Relaxed crystal structures

Al2Th2O5S2 (I4/mmm), relaxed in r2SCAN:
{"group": "I4/mmm", "cell": {"a": 3.795, "c": 23.62}, "sites": [["Th", "4e", 0, 0, 0.3418], ["Al", "4e", 0, 0, 0.0706], ["O", "2a", 0, 0, 0], ["O", "8g", 0, 0.5, 0.0981], ["S", "4e", 0, 0, 0.2069]]}

Th2Hf2P2O5 (I4/mmm), relaxed in r2SCAN:
{"group": "I4/mmm", "cell": {"a": 4.02, "c": 24.005}, "sites": [["Th", "4e", 0, 0, 0.3268], ["Hf", "4e", 0, 0, 0.0809], ["O", "2a", 0, 0, 0], ["O", "8g", 0, 0.5, 0.1022], ["P", "4e", 0, 0, 0.2047]]}

Ac2Hf2O5S2 (I4/mmm), relaxed in r2SCAN:
{"group": "I4/mmm", "cell": {"a": 4.1, "c": 24.47}, "sites": [["Ac", "4e", 0, 0, 0.3315], ["Hf", "4e", 0, 0, 0.0788], ["O", "2a", 0, 0, 0], ["O", "8g", 0, 0.5, 0.0988], ["S", "4e", 0, 0, 0.2022]]}

Th2Ta2ON4S2 (I4/mmm), relaxed in r2SCAN:
{"group": "I4/mmm", "cell": {"a": 3.953, "c": 23.796}, "sites": [["Th", "4e", 0, 0, 0.3369], ["Ta", "4e", 0, 0, 0.0795], ["O", "2a", 0, 0, 0], ["N", "8g", 0, 0.5, 0.1026], ["S", "4e", 0, 0, 0.2076]]}

La2Sn2O5S2 (I4/mmm), relaxed in r2SCAN:
{"group": "I4/mmm", "cell": {"a": 4.007, "c": 24.162}, "sites": [["La", "4e", 0, 0, 0.3306], ["Sn", "4e", 0, 0, 0.0793], ["O", "2a", 0, 0, 0], ["O", "8g", 0, 0.5, 0.1024], ["S", "4e", 0, 0, 0.2032]]}

Be4Sc2CO2N2 (I4/mmm), relaxed in r2SCAN:
{"group": "I4/mmm", "cell": {"a": 3.052, "c": 21.052}, "sites": [["C", "2a", 0, 0, 0], ["Be", "8g", 0, 0.5, 0.052], ["N", "4e", 0, 0, 0.4094], ["Sc", "4e", 0, 0, 0.3145], ["O", "4e", 0, 0, 0.2028]]}

Mg2Be4CN2F2 (I4/mmm), relaxed in r2SCAN:
{"group": "I4/mmm", "cell": {"a": 3.077, "c": 20.63}, "sites": [["C", "2a", 0, 0, 0], ["Be", "8g", 0, 0.5, 0.0528], ["N", "4e", 0, 0, 0.4081], ["Mg", "4e", 0, 0, 0.3163], ["F", "4e", 0, 0, 0.2141]]}

Mg2Be4CO4 (I4/mmm), relaxed in r2SCAN:
{"group": "I4/mmm", "cell": {"a": 2.999, "c": 19.998}, "sites": [["C", "2a", 0, 0, 0], ["Be", "8g", 0, 0.5, 0.0538], ["O", "4e", 0, 0, 0.4121], ["Mg", "4e", 0, 0, 0.3009], ["O", "4e", 0, 0, 0.1963]]}
